Relaxed structures: Pm-3m FeNi3(111) on P-6m2 WC(11-20)

2 cells of FeNi3(111) on 3 of WC(11-20), with [10-1] along [1-100]; the film is strained by +1.5% and −1.0% in the plane and −0.3% along its normal. The learned potential PET-MAD placed the film on the substrate, for up to three pairs of terminations. DFT then relaxed up to 6 Å on each side of the interface, with the rest of the substrate held and the rest of the film rigid, and the same atoms of each slab alone.

The interface (24 C, 12 Fe, 36 Ni and 24 W atoms), relaxed in r2SCAN+rVV10:
96
Lattice="0 5.0315 0 -8.4986 0 0 0 0 35.84" pbc="T T F"
C -7.081 0.961 6.902
C -4.248 0.961 6.902
C -1.415 0.961 6.902
W -5.666 2.423 6.87
W -2.833 2.423 6.87
W 0 2.423 6.87
W -5.665 0.006 8.167
W -2.832 0.006 8.167
W 0.001 0.006 8.167
C -7.083 3.365 8.198
C -4.25 3.365 8.198
C -1.417 3.365 8.198
C -7.084 0.836 9.668
C -4.251 0.836 9.668
C -1.418 0.836 9.668
W -5.666 2.526 9.668
W -2.833 2.526 9.668
W 0 2.526 9.668
W -8.498 0 11.112
W -5.665 0 11.112
W -2.832 0 11.112
C -7.084 3.351 11.117
C -4.252 3.351 11.117
C -1.419 3.351 11.117
C -7.082 0.837 12.557
C -4.248 0.839 12.56
C -1.418 0.839 12.56
W -5.666 2.512 12.574
W -2.834 2.513 12.576
W -0.001 2.512 12.574
W -2.834 0 14.007
C -7.083 3.34 14.027
C -4.252 3.345 14.032
C -1.416 3.345 14.032
W -5.666 5.024 13.996
W -0.001 5.024 13.996
C -7.082 0.837 15.435
C -4.247 0.849 15.461
C -1.422 0.849 15.46
W -8.497 2.513 15.503
W -5.669 2.513 15.505
W -2.834 2.516 15.515
W -8.489 5 16.829
W -5.678 4.997 16.832
C -7.084 3.419 16.871
C -4.247 3.431 16.88
C -1.423 3.434 16.875
W -2.836 5.024 16.869
Ni -7.082 2.18 18.367
Fe -2.837 2.318 18.395
Ni -4.935 3.421 18.807
Ni -0.766 3.452 18.812
Ni -4.861 0.952 18.924
Ni -0.829 0.957 18.929
Fe -7.099 4.718 19.006
Ni -2.83 4.735 19.191
Fe -8.481 2.208 20.814
Ni -6.388 0.979 20.862
Ni -4.236 2.219 20.901
Ni -6.371 3.443 20.866
Ni -0.028 4.708 20.901
Ni -2.13 0.979 20.999
Ni -2.107 3.409 20.964
Fe -4.305 4.711 20.957
Ni -7.832 0.947 22.904
Ni -3.589 0.947 22.946
Fe -5.699 2.201 22.906
Ni -7.826 3.453 22.904
Ni -3.578 3.457 22.94
Ni -5.725 4.721 22.923
Fe -1.458 4.714 22.927
Ni -1.441 2.201 22.953
Ni -5.034 0.943 24.941
Ni -0.784 0.943 24.941
Ni -7.158 2.201 24.941
Fe -2.909 2.201 24.941
Ni -5.034 3.459 24.941
Ni -0.784 3.459 24.941
Fe -7.158 4.717 24.941
Ni -2.909 4.717 24.941
Ni -6.45 0.943 26.958
Ni -2.201 0.943 26.958
Ni -4.325 2.201 26.958
Fe -0.076 2.201 26.958
Ni -6.45 3.459 26.958
Ni -2.201 3.459 26.958
Fe -4.325 4.717 26.958
Ni -0.076 4.717 26.958
Ni -7.866 0.943 28.976
Ni -3.617 0.943 28.976
Fe -5.742 2.201 28.976
Ni -1.492 2.201 28.976
Ni -7.866 3.459 28.976
Ni -3.617 3.459 28.976
Ni -5.742 4.717 28.976
Fe -1.492 4.717 28.976

The strained slab of Pm-3m FeNi3(111) alone (12 Fe and 36 Ni atoms), relaxed in r2SCAN+rVV10:
48
Lattice="0 5.0315 0 -8.4986 0 0 0 0 24" pbc="T T F"
Ni -4.949 0.923 6.983
Ni -0.699 0.945 6.983
Ni -7.083 2.192 6.984
Fe -2.831 2.192 6.958
Ni -0.699 3.438 6.983
Ni -4.949 3.461 6.983
Fe -7.08 4.707 6.958
Ni -2.833 4.707 6.984
Fe 0.001 2.192 8.935
Fe -4.249 4.707 8.935
Ni -6.376 0.931 8.972
Ni -2.127 0.937 8.972
Ni -4.25 2.192 8.971
Ni -2.127 3.447 8.972
Ni -6.376 3.452 8.972
Ni -0.001 4.707 8.971
Ni -7.803 0.935 10.986
Ni -3.554 0.933 10.986
Fe -5.678 2.192 10.988
Ni -1.427 2.192 10.986
Ni -7.803 3.449 10.986
Ni -3.554 3.451 10.986
Ni -5.676 4.707 10.986
Fe -1.429 4.707 10.988
Ni -4.98 0.934 13.009
Ni -0.73 0.934 13.009
Ni -7.104 2.192 13.009
Fe -2.855 2.192 13.009
Ni -4.98 3.45 13.009
Ni -0.73 3.45 13.009
Fe -7.104 4.707 13.009
Ni -2.855 4.707 13.009
Ni -6.396 0.934 15.026
Ni -2.147 0.934 15.026
Ni -4.271 2.192 15.026
Fe -0.022 2.192 15.026
Ni -6.396 3.45 15.026
Ni -2.147 3.45 15.026
Fe -4.271 4.707 15.026
Ni -0.022 4.707 15.026
Ni -7.812 0.934 17.044
Ni -3.563 0.934 17.044
Fe -5.688 2.192 17.044
Ni -1.438 2.192 17.044
Ni -7.812 3.45 17.044
Ni -3.563 3.45 17.044
Ni -5.688 4.707 17.044
Fe -1.438 4.707 17.044
